Relaxed structures: Fm-3m Co2MnAl(110) on Pnma NiSi(001)

3 cells of Co2MnAl(110) on 4 of NiSi(001), with [1-1-2] along [010]; the film is strained by +4.5% and −3.7% in the plane and −0.4% along its normal. The learned potential PET-MAD placed the film on the substrate, for up to three pairs of terminations. DFT then relaxed up to 6 Å on each side of the interface, with the rest of the substrate held and the rest of the film rigid, and the same atoms of each slab alone.

The interface (18 Al, 36 Co, 18 Mn, 40 Ni and 40 Si atoms), relaxed in r2SCAN+rVV10:
152
Lattice="6.657 0 0 0 10.218 0 0 0 38.4" pbc="T T F"
Si 2.498 0.936 7.066
Si 5.826 0.936 7.066
Si 2.498 6.045 7.066
Si 5.826 6.045 7.066
Ni 0.832 2.421 7.482
Ni 4.16 2.421 7.482
Ni 0.832 7.53 7.482
Ni 4.16 7.53 7.482
Ni 0.833 5.022 8.145
Ni 4.161 5.022 8.145
Ni 0.833 10.131 8.145
Ni 4.161 10.131 8.145
Si 2.496 3.463 8.62
Si 5.825 3.463 8.62
Si 2.496 8.572 8.62
Si 5.825 8.572 8.62
Si 0.832 1.612 9.637
Si 4.161 1.612 9.637
Si 0.832 6.721 9.637
Si 4.161 6.721 9.637
Ni 2.496 0.024 10.192
Ni 5.825 0.024 10.192
Ni 2.496 5.133 10.192
Ni 5.825 5.133 10.192
Ni 2.496 2.599 10.853
Ni 5.825 2.599 10.853
Ni 2.496 7.708 10.853
Ni 5.825 7.708 10.853
Si 0.833 4.193 11.45
Si 4.161 4.193 11.45
Si 0.833 9.302 11.45
Si 4.161 9.302 11.45
Si 2.496 0.914 12.364
Si 5.825 0.914 12.364
Si 2.496 6.023 12.364
Si 5.825 6.023 12.364
Ni 0.832 2.513 12.953
Ni 4.161 2.513 12.953
Ni 0.832 7.622 12.953
Ni 4.161 7.622 12.953
Ni 0.832 5.068 13.635
Ni 4.161 5.068 13.635
Ni 0.832 10.177 13.635
Ni 4.161 10.177 13.635
Si 2.496 3.469 14.224
Si 5.825 3.469 14.224
Si 2.496 8.578 14.224
Si 5.825 8.578 14.224
Si 0.839 1.624 15.163
Si 4.149 1.634 15.159
Si 0.838 6.734 15.16
Si 4.151 6.744 15.16
Ni 5.807 0.038 15.747
Ni 5.809 5.152 15.748
Ni 2.499 0.021 15.792
Ni 2.502 5.128 15.797
Ni 2.494 2.563 16.407
Ni 5.829 2.605 16.379
Ni 2.49 7.669 16.402
Ni 5.832 7.709 16.387
Si 0.812 4.209 17.042
Si 0.815 9.307 17.048
Si 4.169 4.162 17.054
Si 4.16 9.268 17.051
Si 5.777 1.052 17.956
Si 5.787 6.174 17.993
Si 2.483 0.824 18.084
Si 2.497 5.916 18.088
Ni 0.963 2.498 18.477
Ni 0.99 7.593 18.5
Ni 3.99 2.479 18.557
Ni 3.959 7.597 18.562
Ni 4.361 4.984 19.233
Ni 0.611 5.061 19.239
Ni 4.345 10.096 19.23
Ni 0.588 10.188 19.201
Si 5.843 3.252 19.608
Si 2.441 3.785 19.649
Si 5.843 8.367 19.584
Si 2.408 8.953 19.669
Co 3.753 6.006 21.325
Co 3.791 0.885 21.357
Co 1.579 2.587 21.412
Mn 6.054 6.732 21.437
Co 1.632 7.707 21.414
Mn 3.87 3.386 21.497
Co 6.052 4.248 21.525
Co 6.05 9.401 21.485
Mn 1.605 0.034 21.608
Al 6.053 1.623 21.594
Al 1.566 5.162 21.629
Al 3.881 8.538 21.625
Mn 4.905 0.045 23.496
Co 0.499 0.872 23.547
Al 2.715 1.739 23.473
Co 4.939 2.594 23.51
Mn 0.499 3.416 23.509
Co 2.719 4.248 23.501
Al 4.901 5.144 23.481
Co 0.461 5.987 23.526
Mn 2.712 6.831 23.471
Co 4.962 7.668 23.503
Al 0.497 8.526 23.495
Co 2.703 9.392 23.543
Mn 1.603 0.02 25.53
Co 3.813 0.878 25.507
Al 6.033 1.732 25.525
Co 1.603 2.568 25.506
Mn 3.821 3.427 25.516
Co 6.04 4.285 25.497
Al 1.605 5.128 25.506
Co 3.82 5.981 25.498
Mn 6.037 6.836 25.523
Co 1.603 7.682 25.505
Al 3.828 8.528 25.512
Co 6.039 9.393 25.499
Mn 4.93 0.023 27.514
Co 0.492 0.875 27.514
Al 2.711 1.726 27.514
Co 4.93 2.577 27.514
Mn 0.492 3.429 27.514
Co 2.711 4.28 27.514
Al 4.93 5.132 27.514
Co 0.492 5.983 27.514
Mn 2.711 6.835 27.514
Co 4.93 7.686 27.514
Al 0.492 8.538 27.514
Co 2.711 9.389 27.514
Mn 1.602 0.023 29.502
Co 3.821 0.875 29.502
Al 6.04 1.726 29.502
Co 1.602 2.577 29.502
Mn 3.821 3.429 29.502
Co 6.04 4.28 29.502
Al 1.602 5.132 29.502
Co 3.821 5.983 29.502
Mn 6.04 6.835 29.502
Co 1.602 7.686 29.502
Al 3.821 8.538 29.502
Co 6.04 9.389 29.502
Mn 4.93 0.023 31.489
Co 0.492 0.875 31.489
Al 2.711 1.726 31.489
Co 4.93 2.577 31.489
Mn 0.492 3.429 31.489
Co 2.711 4.28 31.489
Al 4.93 5.132 31.489
Co 0.492 5.983 31.489
Mn 2.711 6.835 31.489
Co 4.93 7.686 31.489
Al 0.492 8.538 31.489
Co 2.711 9.389 31.489

The strained slab of Fm-3m Co2MnAl(110) alone (18 Al, 36 Co and 18 Mn atoms), relaxed in r2SCAN+rVV10:
72
Lattice="6.657 0 0 0 10.218 0 0 0 23.04" pbc="T T F"
Co 4.133 0.978 6.443
Co 1.881 2.711 6.443
Co 6.352 4.384 6.443
Co 4.1 6.117 6.443
Co 1.914 7.79 6.443
Co 6.319 9.523 6.443
Mn 1.898 0.141 6.559
Al 6.336 1.844 6.568
Mn 4.117 3.547 6.559
Al 1.897 5.25 6.568
Mn 6.336 6.953 6.559
Al 4.117 8.656 6.568
Mn 5.226 0.141 8.481
Co 0.795 0.99 8.527
Al 3.007 1.844 8.494
Co 5.219 2.699 8.527
Mn 0.788 3.547 8.481
Co 3.014 4.396 8.527
Al 5.226 5.25 8.494
Co 0.781 6.105 8.527
Mn 3.007 6.953 8.481
Co 5.233 7.802 8.527
Al 0.788 8.656 8.494
Co 3 9.511 8.527
Mn 1.897 0.141 10.523
Co 4.116 0.995 10.509
Al 6.336 1.844 10.518
Co 1.898 2.694 10.509
Mn 4.117 3.547 10.523
Co 6.335 4.401 10.509
Al 1.897 5.25 10.518
Co 4.117 6.1 10.509
Mn 6.336 6.953 10.523
Co 1.897 7.807 10.509
Al 4.117 8.656 10.518
Co 6.336 9.506 10.509
Mn 5.226 0.141 12.514
Co 0.788 0.993 12.514
Al 3.007 1.844 12.514
Co 5.226 2.696 12.514
Mn 0.788 3.547 12.514
Co 3.007 4.399 12.514
Al 5.226 5.25 12.514
Co 0.788 6.102 12.514
Mn 3.007 6.953 12.514
Co 5.226 7.805 12.514
Al 0.788 8.656 12.514
Co 3.007 9.508 12.514
Mn 1.897 0.141 14.501
Co 4.116 0.993 14.501
Al 6.335 1.844 14.501
Co 1.897 2.696 14.501
Mn 4.116 3.547 14.501
Co 6.335 4.399 14.501
Al 1.897 5.25 14.501
Co 4.116 6.102 14.501
Mn 6.335 6.953 14.501
Co 1.897 7.805 14.501
Al 4.116 8.656 14.501
Co 6.335 9.508 14.501
Mn 5.226 0.141 16.489
Co 0.788 0.993 16.489
Al 3.007 1.844 16.489
Co 5.226 2.696 16.489
Mn 0.788 3.547 16.489
Co 3.007 4.399 16.489
Al 5.226 5.25 16.489
Co 0.788 6.102 16.489
Mn 3.007 6.953 16.489
Co 5.226 7.805 16.489
Al 0.788 8.656 16.489
Co 3.007 9.508 16.489
